Relaxed structures from a DFT study of an O vacancy near the interface of amorphous Al2O3 on amorphous InGaZn4O7

They can include metastable forms and reference structures, such as a clean host or a free molecule. Learned potentials proposed many of the starting structures, and made any amorphous part.

A periodic cell (Al52Ga11In11O154Zn44, charge +1, net moment 1 μB), relaxed in r2SCAN:
272
Lattice="11 0 0 0 11 0 0 0 25.5228" pbc="T T T"
O 2.183 0.313 0.006
Al 3.625 1.342 0.039
Zn 3.563 4.384 0.044
Zn 0.555 1.321 0.181
O 5.513 3.886 0.169
O 8.572 7.751 0.176
Al 10.693 4.574 0.362
Zn 2.276 6.948 0.366
Zn 10.53 7.9 0.441
Zn 5.099 8.628 0.379
Ga 6.662 0.498 0.491
O 7.017 9.728 0.579
In 7.572 5.821 0.662
O 3.218 8.831 0.793
Zn 8.614 2.317 1.409
O 6.01 7.194 1.448
O 2.999 5.587 1.453
O 3.946 1.865 1.698
O 10.421 1.567 1.817
O 6.874 1.361 2.102
O 7.744 3.986 2.065
O 0.873 7.601 2.115
In 7.75 8.453 2.116
In 5.681 3.189 2.239
O 10.85 4.472 2.16
Zn 4.467 6.498 2.398
Zn 1.36 5.703 2.586
O 8.692 6.604 2.572
Zn 2.378 8.89 2.613
Zn 10.696 10.893 2.737
O 9.534 9.368 2.942
Ga 3.04 0.948 3.037
O 1.654 10.667 3.031
Zn 0.327 2.765 3.165
O 4.846 4.857 3.368
Zn 10.468 7.683 3.531
In 8.939 4.816 3.629
O 3.787 7.888 3.633
O 6.947 9.59 3.655
Zn 6.27 0.557 3.781
O 2.15 2.413 3.814
O 4.361 10.927 3.801
O 5.425 2.439 4.288
Zn 5.279 8.895 4.432
O 1.959 5.461 4.463
Ga 8.652 10.052 4.585
O 10.183 3.352 4.716
In 3.407 3.826 4.704
O 10.275 0.187 4.758
Zn 5.754 5.707 4.845
O 0.895 8.375 4.881
O 9.918 6.301 5.041
Zn 2.581 7.316 5.08
Zn 1.03 10.333 5.084
O 7.665 0.489 5.348
O 7.555 4.953 5.274
O 6.344 7.337 5.588
Zn 4.267 0.438 5.683
In 0.359 4.834 5.739
O 8.886 8.664 5.766
Zn 9.435 1.63 5.872
Ga 8.129 6.864 5.921
In 6.471 3.09 5.977
O 2.402 0.201 6.167
O 4.778 4.489 6.154
O 5.111 9.727 6.181
O 1.84 3.569 6.598
In 10.701 7.968 6.623
O 3.264 7.722 6.842
Zn 6.671 10.734 6.886
O 5.415 1.435 6.978
Zn 1.486 1.637 6.976
O 8.14 2.58 7.124
Zn 5.331 8.139 7.259
O 0.562 6.157 7.412
Zn 2.718 9.574 7.408
O 10.652 1.522 7.543
O 0.728 9.454 7.568
O 8.813 6.961 7.717
Zn 4.668 5.092 7.963
Zn 2.296 6.8 8.213
Zn 4.216 1.12 8.485
Ga 1.954 3.835 8.464
O 5.616 6.708 8.527
O 6.738 9.618 8.465
Zn 7.006 2.17 8.645
Zn 9.705 2.91 8.558
Zn 10.975 10.88 8.611
O 2.558 2.109 8.792
O 5.913 3.891 8.888
Zn 10.178 5.766 8.898
O 3.817 10.263 8.871
O 3.066 5.139 9.066
Zn 7.176 5.576 9.102
In 8.361 8.513 9.165
O 0.358 3.995 9.349
O 8.734 4.505 9.317
O 9.46 10.198 9.706
O 5.642 1.382 9.864
O 2.361 7.66 9.887
O 8.536 2.073 10.054
Zn 5.696 10.293 10.13
O 1.139 0.01 10.187
O 10.372 7.194 10.213
Zn 5.471 7.355 10.369
Ga 5.345 3.11 10.531
O 7.483 7.126 10.46
In 2.787 9.593 10.607
Ga 8.531 0.429 10.868
In 2.158 1.731 10.885
Ga 1.001 7.284 11.045
Ga 8.44 3.682 11.136
Zn 3.364 5.228 11.2
O 4.723 8.894 11.246
O 3.692 3.28 11.292
Zn 0.383 4.402 11.308
Zn 10.77 10.043 11.374
O 7.129 10.47 11.434
O 6.661 3.961 11.494
O 9.612 4.99 11.803
Zn 8.956 6.991 11.766
O 3.299 0.25 11.854
O 4.911 6.172 11.891
O 1.628 5.783 12.032
O 1.162 8.846 12
O 0.789 2.705 12.117
O 9.797 0.485 12.187
O 9.384 8.718 12.617
Zn 6.451 5.411 12.796
O 8.571 2.739 12.92
Zn 4.711 7.852 12.975
Zn 7.722 9.608 13.048
Ga 10.281 2.015 13.132
Al 3.586 0.256 13.514
O 8.029 6.286 13.61
Zn 0 8.634 13.658
Zn 9.658 5.252 13.772
O 2.983 7.466 13.857
Zn 4.482 3.286 14.049
Al 1.947 6.022 13.983
Ga 7.189 2.503 14.147
Zn 1.663 2.777 14.115
O 6.317 8.343 14.103
O 3.372 1.742 14.235
O 2.829 4.433 14.168
O 0.173 6.729 14.161
O 0.407 1.226 14.317
O 10.651 3.771 14.387
O 6.231 4.196 14.358
O 4.135 9.883 14.421
O 7.195 10.654 14.63
O 1.297 9.639 14.801
Al 7.574 7.35 14.982
Al 2.82 8.756 15.014
Al 5.769 9.789 15.279
Al 0.412 0.021 15.531
O 7.94 1.925 15.794
O 9.062 7.875 15.826
O 1.703 5.907 15.878
O 9.754 10.457 15.918
Al 8.151 0.204 15.978
O 4.346 5.748 16.032
Al 0.125 6.753 15.985
Al 10.857 3.863 16.121
Al 2.994 4.471 16.125
Al 5.905 4.824 16.092
O 1.573 3.244 16.231
O 4.63 3.293 16.167
O 6.85 6.406 16.258
O 5.33 0.175 16.555
O 10.072 5.463 16.558
O 3.163 8.309 16.649
O 6.319 8.895 16.709
O 0.944 0.546 17.038
O 7.409 4.18 16.989
O 0.35 8.203 17.038
Al 9.757 9.008 16.959
Al 4.878 1.813 17.103
O 9.945 2.937 17.242
Al 1.654 2.006 17.519
Al 8.03 2.581 17.519
Al 8.553 5.398 17.545
Al 3.572 6.503 17.481
O 7.758 10.964 17.714
Al 6.446 7.477 17.83
O 3.321 1.546 17.931
O 3.068 4.753 17.922
Al 1.902 8.615 17.898
Al 6.088 10.25 17.984
O 6.214 2.334 18.204
O 5.071 6.545 18.481
O 7.811 6.623 18.596
O 2.435 7.166 18.671
O 9.519 9.434 18.667
O 2.241 10.04 18.833
O 1.14 2.941 18.923
O 8.844 1.893 19.046
Al 10.246 3.089 19.091
O 9.185 4.575 19.09
O 6.003 8.828 19.1
Al 8.96 0.136 19.231
Al 3.348 0.352 19.245
O 5.107 0.14 19.326
Al 2.526 4.183 19.48
Al 5.775 3.09 19.72
O 3.97 3.113 20.097
O 6.487 4.683 20.075
O 1.152 5.284 20.085
Al 5.221 5.914 20.126
O 0.753 8.415 20.119
Al 10.022 8.495 20.064
Al 8.215 5.618 20.166
O 10.695 0.251 20.267
Al 2.042 6.943 20.369
Al 1.2 10.149 20.422
O 9.387 6.975 20.485
Al 5.054 8.637 20.587
O 7.777 10.816 20.554
O 3.588 5.577 20.661
O 2.466 0.426 20.79
Al 6.121 0.34 20.859
O 10.552 3.029 20.935
O 3.323 8.332 20.998
O 5.925 2.064 21.153
O 5.872 7.156 21.216
Al 0.586 4.356 21.437
O 9.536 9.18 21.645
Al 10.756 1.43 21.667
O 5.312 9.986 21.667
Al 4.272 2.629 21.844
O 8.385 5.547 22.041
O 2.202 3.754 22.061
O 1.839 6.637 22.163
Al 9.046 7.294 22.201
Al 8.424 10.485 22.226
O 0.973 10.053 22.362
O 9.246 1.132 22.521
Al 3.299 5.329 22.528
Al 2.365 0.315 22.583
O 3.975 1.146 22.775
O 4.728 4.08 22.819
Al 2.987 8.069 22.769
O 1.073 1.605 22.946
O 6.854 0.315 23.006
O 10.801 4.802 22.981
O 7.649 7.933 23.018
Al 5.987 7.218 23.101
O 4.221 6.824 23.185
O 10.448 7.49 23.297
O 7.562 3.379 23.405
Al 8.968 4.576 23.354
Al 10.633 9.308 23.382
Al 5.083 10.566 23.39
Al 7.912 1.66 23.546
O 3.27 9.845 23.504
Al 0.826 6.35 23.677
Al 1.65 3.256 23.781
O 8.984 9.948 23.897
Al 6.049 4.214 24.003
O 2.288 5.089 24.107
O 5.767 8.865 24.101
O 6.545 5.876 24.225
O 1.946 7.864 24.245
Al 7.718 8.891 24.556
O 3.031 2.73 24.756
Al 2.131 9.567 25.024
O 5.057 0.41 25.088
O 0.408 3.158 25.122
O 9.084 4.725 25.141
O 0.307 9.542 25.102
O 8.038 1.475 25.273
O 0.356 6.141 25.451

A periodic cell (Al52Ga11In11O154Zn44, charge +1, net moment 1 μB), relaxed in r2SCAN:
272
Lattice="11 0 0 0 11 0 0 0 25.5228" pbc="T T T"
O 2.188 0.313 0.007
Al 3.631 1.341 0.058
Zn 3.57 4.381 0.061
Zn 0.557 1.309 0.219
O 5.525 3.891 0.18
O 8.567 7.747 0.176
Al 10.687 4.563 0.355
Zn 2.254 6.962 0.39
Zn 10.521 7.897 0.433
Zn 5.096 8.633 0.385
Ga 6.652 0.496 0.518
O 7.014 9.726 0.584
In 7.566 5.811 0.669
O 3.217 8.835 0.803
Zn 8.621 2.308 1.42
O 6.017 7.192 1.436
O 2.994 5.589 1.452
O 3.959 1.87 1.714
O 10.42 1.55 1.842
O 6.877 1.367 2.125
O 7.757 3.981 2.073
O 10.849 4.464 2.148
O 0.876 7.598 2.077
In 7.746 8.449 2.128
In 5.699 3.19 2.283
Zn 4.466 6.514 2.385
Zn 1.351 5.693 2.582
O 8.709 6.603 2.576
Zn 2.357 8.891 2.64
Zn 10.713 10.891 2.811
O 9.534 9.358 2.973
O 1.67 10.677 3.047
Ga 3.047 0.948 3.054
Zn 0.331 2.771 3.171
O 4.875 4.871 3.332
Zn 10.479 7.667 3.5
In 8.943 4.815 3.642
O 3.796 7.898 3.627
O 6.949 9.573 3.67
Zn 6.323 0.603 3.838
O 2.158 2.429 3.81
O 4.41 10.972 3.81
O 5.455 2.492 4.411
O 1.944 5.461 4.45
Zn 5.236 8.981 4.442
Ga 8.649 10.008 4.622
O 10.195 3.366 4.715
In 3.424 3.846 4.665
O 10.28 0.162 4.802
Zn 5.728 5.772 4.835
O 0.939 8.377 4.806
O 9.95 6.315 5.051
Zn 2.611 7.292 5.079
Zn 1.039 10.331 5.21
O 7.554 5.022 5.27
O 7.659 0.433 5.364
O 6.351 7.4 5.577
Zn 4.326 0.6 5.668
In 0.375 4.827 5.753
O 8.915 8.65 5.85
Zn 9.42 1.59 5.894
Ga 8.126 6.86 5.911
O 4.64 4.676 6.099
O 2.472 0.289 6.154
In 6.444 3.263 6.178
O 4.998 9.777 6.22
In 10.784 7.959 6.555
O 1.841 3.596 6.663
O 3.259 7.723 6.841
Zn 6.62 10.794 6.901
Zn 1.513 1.669 6.982
O 5.416 1.474 7.071
O 8.191 2.486 7.134
Zn 5.347 8.143 7.228
Zn 2.902 9.642 7.347
O 0.578 6.184 7.426
O 0.814 9.525 7.386
O 10.701 1.515 7.557
O 8.697 6.849 7.737
Zn 4.656 5.118 7.983
O 6.226 4.037 8.226
Zn 2.35 6.797 8.231
O 6.708 9.61 8.418
Zn 9.687 2.892 8.507
Ga 1.966 3.836 8.524
O 5.564 6.76 8.541
Zn 0.02 10.843 8.537
Zn 4.223 1.22 8.569
Zn 6.965 2.332 8.765
Zn 7.27 5.628 8.839
O 2.542 2.118 8.897
Zn 10.226 5.754 8.906
O 3.84 10.338 8.952
In 8.303 8.486 9.087
O 3.106 5.111 9.157
O 8.784 4.495 9.327
O 0.369 4.021 9.383
O 9.462 10.139 9.6
O 2.356 7.683 9.887
O 5.644 1.433 9.969
O 8.542 2.065 10.059
Zn 5.664 10.23 10.062
O 10.417 7.161 10.236
O 1.113 10.931 10.155
O 7.491 7.097 10.415
Zn 5.478 7.293 10.39
Ga 8.528 0.369 10.746
In 2.795 9.585 10.652
In 2.101 1.64 10.947
Ga 8.433 3.724 11.06
Ga 1.053 7.22 11.06
Zn 3.444 5.088 11.243
O 4.725 8.863 11.246
Zn 0.368 4.396 11.327
Zn 10.733 9.91 11.253
O 7.119 10.441 11.34
Ga 5.411 2.563 11.389
O 6.624 3.968 11.351
O 3.667 3.136 11.532
Zn 8.944 6.966 11.707
O 9.591 4.98 11.832
O 4.899 6.157 11.944
O 1.128 8.787 12.029
O 3.037 0.144 12.075
O 9.772 0.371 12.094
O 0.704 2.665 12.111
O 1.663 5.728 12.062
O 9.326 8.685 12.589
Zn 6.448 5.371 12.762
O 8.553 2.698 12.895
Ga 10.223 1.882 13.003
Zn 4.705 7.884 12.976
Zn 7.666 9.611 12.985
O 7.987 6.249 13.627
Zn 10.95 8.587 13.588
Al 2.975 0.034 13.798
Zn 9.643 5.289 13.784
O 2.981 7.444 13.888
Zn 4.348 3.072 14.045
Al 1.962 5.99 14
Zn 1.534 2.817 14.133
O 6.344 8.38 14.069
Ga 7.312 2.615 14.214
O 2.813 4.39 14.2
O 0.202 6.778 14.201
O 6.194 4.097 14.323
O 0.222 1.281 14.366
O 3.128 1.624 14.386
O 10.691 3.9 14.439
O 4.149 9.845 14.448
O 7.19 10.729 14.57
O 1.6 9.956 14.68
Al 7.542 7.356 14.972
Al 2.905 8.709 15.067
Al 5.771 9.842 15.232
Al 0.402 0.069 15.55
O 7.933 1.923 15.796
O 9.026 7.861 15.833
Al 8.162 0.192 15.942
O 1.716 5.892 15.908
O 9.763 10.416 15.854
O 4.319 5.708 16.035
Al 0.159 6.753 16.009
O 4.622 3.25 16.131
Al 2.988 4.423 16.133
Al 5.88 4.81 16.062
Al 10.861 3.907 16.17
O 6.764 6.416 16.217
O 1.544 3.24 16.277
O 5.35 0.196 16.547
O 10.104 5.509 16.651
O 3.16 8.274 16.702
O 6.333 8.919 16.668
O 7.419 4.192 16.938
O 0.386 8.282 16.939
Al 9.74 8.999 16.939
O 0.868 0.556 17.086
Al 4.864 1.804 17.113
O 9.909 2.973 17.256
Al 1.637 1.998 17.549
Al 8.022 2.593 17.534
Al 3.535 6.463 17.484
Al 8.563 5.384 17.575
O 7.784 10.967 17.683
Al 6.412 7.476 17.79
O 3.307 1.532 17.935
O 3.077 4.704 17.938
Al 1.888 8.599 17.942
Al 6.102 10.255 17.961
O 6.21 2.363 18.195
O 5.035 6.556 18.477
O 7.773 6.613 18.571
O 9.524 9.424 18.646
O 2.373 7.109 18.664
O 2.257 10.038 18.833
O 1.119 2.927 18.951
O 8.834 1.887 19.05
Al 10.227 3.087 19.116
O 9.143 4.562 19.12
O 5.984 8.83 19.067
Al 8.972 0.132 19.226
O 5.127 0.156 19.314
Al 3.363 0.348 19.257
Al 2.516 4.164 19.504
Al 5.763 3.089 19.726
O 3.962 3.09 20.11
O 6.462 4.686 20.072
O 1.131 5.265 20.098
Al 5.198 5.918 20.115
O 0.745 8.417 20.072
Al 10.01 8.498 20.059
Al 8.174 5.627 20.175
O 10.693 0.248 20.261
Al 2.031 6.915 20.374
Al 1.2 10.148 20.421
O 9.349 6.986 20.47
O 7.782 10.8 20.542
Al 5.05 8.634 20.568
O 3.57 5.561 20.658
O 2.469 0.419 20.791
Al 6.131 0.336 20.865
O 10.531 3.019 20.953
O 3.316 8.315 20.981
O 5.934 2.062 21.152
O 5.87 7.155 21.198
Al 0.571 4.34 21.455
O 9.542 9.18 21.641
Al 10.753 1.419 21.676
O 5.303 9.98 21.653
Al 4.283 2.617 21.855
O 8.376 5.549 22.04
O 2.192 3.745 22.064
O 1.831 6.635 22.163
Al 9.041 7.293 22.199
Al 8.421 10.473 22.226
O 0.974 10.04 22.346
O 9.242 1.119 22.524
Al 3.293 5.317 22.536
Al 2.368 0.305 22.585
O 3.98 1.134 22.774
O 4.726 4.073 22.822
Al 2.982 8.063 22.765
O 1.077 1.592 22.943
O 6.85 0.308 22.988
O 10.785 4.802 22.986
O 7.642 7.941 23.007
Al 5.985 7.215 23.095
O 4.22 6.817 23.168
O 10.447 7.487 23.288
O 7.556 3.369 23.403
Al 8.954 4.575 23.356
Al 10.635 9.304 23.381
Al 5.081 10.558 23.389
O 3.267 9.838 23.5
Al 7.908 1.649 23.554
Al 0.824 6.344 23.682
Al 1.657 3.242 23.792
O 8.981 9.94 23.895
Al 6.047 4.209 24.012
O 2.284 5.078 24.107
O 5.762 8.862 24.1
O 6.549 5.873 24.213
O 1.95 7.856 24.247
Al 7.713 8.887 24.56
O 3.044 2.726 24.762
Al 2.135 9.563 25.031
O 5.059 0.408 25.091
O 0.407 3.141 25.123
O 9.075 4.715 25.142
O 0.31 9.54 25.091
O 8.025 1.467 25.282
O 0.344 6.133 25.442

A periodic cell (Al52Ga11In11O154Zn44, charge +2), relaxed in r2SCAN:
272
Lattice="11 0 0 0 11 0 0 0 25.5228" pbc="T T T"
O 2.189 0.311 0.013
Al 3.629 1.34 0.039
Zn 3.569 4.388 0.046
Zn 0.553 1.307 0.193
O 5.526 3.904 0.169
O 8.564 7.742 0.175
Al 10.691 4.568 0.365
Zn 2.265 6.954 0.382
Zn 10.523 7.896 0.418
Zn 5.098 8.627 0.383
Ga 6.662 0.493 0.487
O 7.014 9.723 0.585
In 7.56 5.812 0.657
O 3.22 8.829 0.797
Zn 8.615 2.316 1.398
O 2.998 5.582 1.454
O 6.015 7.187 1.452
O 3.945 1.87 1.698
O 10.415 1.556 1.826
O 6.877 1.361 2.096
O 7.74 3.985 2.064
O 0.878 7.593 2.091
In 7.746 8.447 2.124
In 5.68 3.183 2.236
O 10.846 4.467 2.165
Zn 4.467 6.491 2.392
Zn 1.361 5.694 2.586
O 8.717 6.61 2.585
Zn 2.366 8.889 2.618
Zn 10.688 10.891 2.772
Ga 3.033 0.94 3.025
O 9.522 9.361 2.972
O 1.647 10.665 3.041
Zn 0.329 2.759 3.163
O 4.848 4.849 3.369
Zn 10.462 7.66 3.49
In 8.943 4.808 3.621
O 3.778 7.873 3.626
O 6.943 9.563 3.682
Zn 6.285 0.535 3.759
O 2.149 2.404 3.819
O 4.37 10.915 3.768
O 5.406 2.418 4.295
Zn 5.24 8.912 4.421
O 1.95 5.443 4.465
Ga 8.652 10.021 4.62
O 10.18 3.345 4.717
In 3.41 3.821 4.692
O 10.271 0.163 4.79
Zn 5.74 5.713 4.847
O 0.9 8.356 4.835
O 9.913 6.3 5.062
Zn 2.581 7.295 5.072
Zn 1.034 10.315 5.124
O 7.654 0.475 5.349
O 7.545 4.946 5.256
Zn 4.277 0.494 5.631
O 6.34 7.337 5.592
In 0.353 4.822 5.744
Zn 9.426 1.627 5.865
Ga 8.12 6.832 5.924
O 8.87 8.656 5.852
In 6.473 3.091 5.96
O 2.428 0.235 6.154
O 4.774 4.479 6.157
O 5.011 9.726 6.181
O 1.836 3.58 6.625
In 10.729 7.949 6.577
O 3.257 7.684 6.841
Zn 6.617 10.717 6.842
Zn 1.483 1.652 6.946
O 5.417 1.44 6.983
O 8.134 2.587 7.125
Zn 5.322 8.106 7.235
O 0.541 6.154 7.428
Zn 2.806 9.582 7.359
O 10.652 1.533 7.527
O 0.78 9.463 7.46
O 8.719 6.846 7.74
Zn 4.645 5.059 7.972
Zn 2.293 6.787 8.22
O 6.659 9.577 8.397
Zn 4.203 1.127 8.471
Ga 1.942 3.818 8.491
O 5.581 6.678 8.526
Zn 10.999 10.859 8.514
Zn 6.981 2.151 8.627
Zn 9.686 2.889 8.559
O 2.549 2.098 8.821
O 5.901 3.871 8.91
Zn 10.153 5.74 8.889
O 3.804 10.278 8.904
O 3.052 5.121 9.108
Zn 7.18 5.553 9.053
In 8.261 8.474 9.072
O 0.344 3.976 9.373
O 8.726 4.465 9.379
O 9.452 10.114 9.563
O 5.633 1.352 9.869
O 2.353 7.651 9.896
O 8.535 2.018 10.043
Zn 5.651 10.255 10.081
O 1.111 10.966 10.125
O 10.387 7.126 10.243
O 7.446 7.096 10.419
Zn 5.428 7.301 10.37
Ga 5.345 3.071 10.546
In 2.771 9.58 10.628
Ga 8.523 0.331 10.75
In 2.164 1.664 10.896
Ga 1.024 7.209 11.05
Ga 8.419 3.631 11.157
Zn 3.375 5.16 11.223
O 4.702 8.867 11.225
Zn 10.741 9.845 11.158
O 3.695 3.212 11.333
Zn 0.351 4.384 11.301
O 7.16 10.325 11.306
O 6.646 3.909 11.537
Zn 8.892 6.963 11.696
O 9.597 4.951 11.868
O 4.879 6.154 11.939
O 3.024 0.143 12.036
O 1.113 8.775 12.017
O 9.822 0.278 12.059
O 1.631 5.734 12.08
O 0.775 2.685 12.152
O 9.325 8.644 12.606
O 8.592 2.56 12.846
Zn 6.407 5.36 12.821
Ga 10.271 1.79 12.907
Zn 4.733 7.906 12.968
Zn 7.684 9.607 13.013
O 7.942 6.298 13.612
Zn 10.947 8.593 13.582
Zn 9.72 5.532 13.738
Al 3.062 0.056 13.752
O 2.984 7.502 13.866
Al 2.027 6.027 13.99
Zn 1.703 2.742 14.087
Zn 4.545 3.125 14.13
O 6.32 8.377 14.086
O 2.834 4.39 14.171
O 0.216 6.751 14.226
O 3.317 1.659 14.282
O 0.224 1.432 14.399
O 6.368 4.053 14.401
O 4.185 9.869 14.44
Ga 8.073 3.181 14.536
O 1.635 10.037 14.637
O 7.235 10.672 14.602
O 9.824 3.913 14.74
Al 7.537 7.381 14.991
Al 2.92 8.764 15.058
Al 5.798 9.844 15.25
Al 0.419 0.124 15.516
O 9.058 7.859 15.828
O 9.798 10.44 15.83
Al 8.181 0.214 15.941
O 7.983 1.929 15.876
O 1.782 5.938 15.877
O 4.35 5.713 16.012
O 4.633 3.276 16.149
Al 2.995 4.45 16.113
Al 5.928 4.823 16.089
Al 0.218 6.762 16.063
O 1.461 3.296 16.183
Al 10.746 3.899 16.241
O 6.793 6.423 16.244
O 5.365 0.202 16.556
O 3.183 8.304 16.687
O 6.359 8.917 16.683
O 10.213 5.544 16.811
O 7.508 4.197 16.935
O 0.428 8.325 16.915
Al 9.768 9.022 16.922
O 0.915 0.598 17.042
Al 4.89 1.814 17.12
O 9.925 2.93 17.366
Al 1.633 2.056 17.519
Al 3.553 6.478 17.464
Al 8.031 2.566 17.607
Al 8.611 5.399 17.643
O 7.801 10.979 17.694
Al 6.426 7.483 17.809
O 3.308 1.576 17.908
O 3.058 4.713 17.907
Al 1.92 8.629 17.938
Al 6.114 10.263 17.969
O 6.218 2.402 18.205
O 5.047 6.541 18.464
O 7.777 6.617 18.607
O 2.39 7.125 18.646
O 9.541 9.422 18.637
O 2.268 10.071 18.826
O 1.134 2.951 18.943
O 8.806 1.887 19.141
O 5.965 8.837 19.069
Al 8.972 0.126 19.247
Al 3.361 0.397 19.247
Al 10.226 3.075 19.18
O 9.142 4.555 19.18
O 5.128 0.186 19.305
Al 2.522 4.179 19.492
Al 5.766 3.099 19.75
O 3.961 3.098 20.104
O 6.463 4.695 20.095
O 1.139 5.275 20.094
Al 5.202 5.927 20.116
O 0.759 8.428 20.059
Al 10.022 8.497 20.057
Al 8.171 5.633 20.216
O 10.699 0.252 20.257
Al 2.035 6.926 20.364
Al 1.21 10.161 20.413
O 9.368 6.986 20.485
O 7.77 10.77 20.547
O 3.572 5.569 20.646
Al 5.039 8.645 20.572
O 2.47 0.443 20.79
Al 6.128 0.342 20.867
O 10.566 3.014 20.984
O 3.309 8.322 20.977
O 5.925 2.065 21.168
O 5.868 7.168 21.196
Al 0.592 4.354 21.462
O 9.557 9.183 21.643
Al 10.764 1.404 21.692
O 5.287 9.994 21.651
Al 4.261 2.627 21.86
O 2.208 3.745 22.069
O 8.379 5.565 22.066
O 1.831 6.637 22.158
Al 9.051 7.306 22.209
Al 8.415 10.461 22.23
O 0.975 10.054 22.342
O 9.24 1.109 22.514
Al 3.298 5.327 22.532
Al 2.37 0.311 22.585
O 3.975 1.142 22.784
O 4.728 4.085 22.816
Al 2.978 8.068 22.762
O 6.848 0.306 22.989
O 1.079 1.592 22.965
O 10.797 4.808 22.991
O 7.641 7.961 22.996
Al 5.985 7.227 23.09
O 4.22 6.827 23.163
O 10.45 7.496 23.304
O 7.564 3.378 23.397
Al 8.968 4.577 23.364
Al 10.638 9.313 23.38
Al 5.077 10.563 23.387
Al 7.907 1.654 23.535
O 3.265 9.841 23.499
Al 0.828 6.349 23.684
Al 1.656 3.248 23.795
O 8.984 9.941 23.901
Al 6.053 4.22 23.997
O 2.289 5.088 24.107
O 5.761 8.864 24.101
O 6.546 5.886 24.212
O 1.949 7.859 24.246
Al 7.714 8.888 24.559
O 3.046 2.732 24.756
Al 2.137 9.564 25.029
O 5.059 0.406 25.086
O 0.413 3.15 25.132
O 0.312 9.546 25.095
O 9.079 4.715 25.15
O 8.033 1.471 25.262
O 0.351 6.135 25.45
